Relaxed surfaces of SbAs3Te6 (Cm)

Miller indices refer to the conventional cell with roughly a = 14.6 Å, b = 4.1 Å, c = 10.1 Å, beta = 95.3°. A slab's termination, or an adsorbate's site, needn't be the most stable one. Unless it was free, the lattice is the bulk crystal's, which may come from another functional.

A (100) slab (6 As, 2 Sb and 12 Te atoms), relaxed in r2SCAN+D4 with the first 6 atoms held:
20
Lattice="4.0874 0 0 0 10.2273 0 0 0 27.9328" pbc="T T F"
Te 0 8.812 12.063
As 0 3.661 12.153
Te 2.044 2.351 13.446
Te 2.044 6.614 14.487
As 0 5.208 15.687
Te 0 9.921 15.73
Te 0 5.926 7.154
As 2.044 4.542 8.359
Te 2.044 9.204 8.388
As 0 7.607 9.54
Te 0 2.448 9.8
Te 2.044 5.8 10.665
Sb 2.044 0.406 10.943
As 2.044 8.3 16.877
Te 2.044 3.138 17.107
Te 0 6.505 17.973
Sb 0 1.094 18.293
Te 2.044 9.515 19.426
As 2.044 4.35 19.457
Te 0 3.091 20.768

A (401) slab (12 As, 4 Sb and 24 Te atoms), relaxed in r2SCAN+D4 with the first 14 atoms held:
40
Lattice="4.0874 0 0 -2.0437 22.4076 0 0 0 28.1076" pbc="T T F"
As 0 12.754 12.088
As 2.044 16.067 12.198
Sb 0 19.398 12.531
As 0 0.472 12.61
Te 2.044 4.027 13.847
Te 0 14.724 13.839
Te 0 7.559 13.937
Te 2.044 11.309 14.122
Te 2.044 18.054 14.189
Te 0 22.065 14.261
As 0 3.092 15.441
As 2.044 6.405 15.551
Sb 0 9.736 15.884
As 2.044 13.217 15.963
Te 0 1.022 7.143
Te 2.044 4.504 7.206
Te 0 8.469 7.514
As 2.044 0.131 8.733
As 0 3.427 8.856
Sb 2.044 6.759 9.06
As 0 10.085 9.529
Te 2.044 2.066 10.508
Te 2.044 13.693 10.498
Te 0 17.216 10.586
Te 0 5.449 10.781
Te 2.044 20.963 10.789
Te 2.044 9.168 11.076
Te 0 16.869 17.115
Te 0 5.069 17.177
Te 2.044 20.255 17.36
Te 2.044 1.585 17.484
Te 2.044 8.396 17.55
Te 0 12.433 17.609
As 2.044 15.905 18.631
As 0 19.136 19.038
Sb 0 0.046 19.273
As 2.044 3.52 19.293
Te 2.044 17.677 20.517
Te 0 2.786 20.951
Te 0 21.118 20.961

A (201) slab (9 As, 3 Sb and 18 Te atoms), relaxed in r2SCAN+D4 with the first 12 atoms held:
30
Lattice="4.0874 0 0 -2.0437 13.1794 0 0 0 30.2417" pbc="T T F"
Te 0 3.566 11.699
Te 2.044 0.335 12.841
Te 2.044 9.841 13.617
As 2.044 2.65 14.136
Te 0 6.403 14.428
Sb 2.044 12.442 14.946
As 0 9.136 15.471
Te 0 2.282 15.94
As 2.044 5.904 16.208
Te 0 11.564 16.892
Te 2.044 8.255 17.4
Te 0 5.024 18.543
Te 2.043 9.02 7.201
Te 0 5.114 7.891
Te 2.045 1.703 8.705
As 2.04 11.105 8.73
Sb -0.001 7.761 9.132
As 2.044 4.471 9.755
As 0 1.233 10.471
Te -0.005 10.62 10.46
Te 2.043 6.911 11.124
Te 2.045 1.38 19.373
As 0 7.364 19.806
Te 2.048 11.221 20.001
Sb 2.044 3.992 20.67
As 0.002 0.72 21.282
Te 2.043 7.062 21.604
As 0.004 10.676 21.712
Te 0.001 3.126 22.638
Te 0.001 12.871 23.086

A (40-1) slab (9 As, 3 Sb and 18 Te atoms), relaxed in r2SCAN+D4 with the first 17 atoms held:
30
Lattice="4.0874 0 0 2.0437 21.0634 0 0 0 29.6538" pbc="T T F"
Te 4.087 15.894 11.989
Sb 2.044 13.56 12.346
Te 4.087 11.467 12.769
Te 4.087 1.643 13.026
As 4.087 20.788 13.536
Te 2.044 18.708 13.946
Te 2.044 8.562 14.275
As 4.087 16.194 14.625
As 4.087 6.826 14.909
Te 2.044 14.515 15.379
Te 2.044 4.416 15.557
Sb 4.087 2.081 15.914
Te 4.087 21.052 16.337
Te 4.087 11.228 16.593
As 2.044 9.31 17.103
Te 4.087 7.229 17.513
As 2.044 4.715 18.192
Te 4.087 10.741 7.117
As 2.044 9.038 7.652
Te 2.044 13.125 9.448
As 4.087 11.205 10.025
Te 2.044 9.115 10.225
Te 4.087 20.06 10.716
As 2.044 18.334 11.356
Te 4.087 3.058 18.944
Te 2.044 13.968 19.371
Sb 4.087 11.657 19.476
Te 2.044 9.545 19.908
As 2.044 13.879 21.948
Te 4.087 12.2 22.551
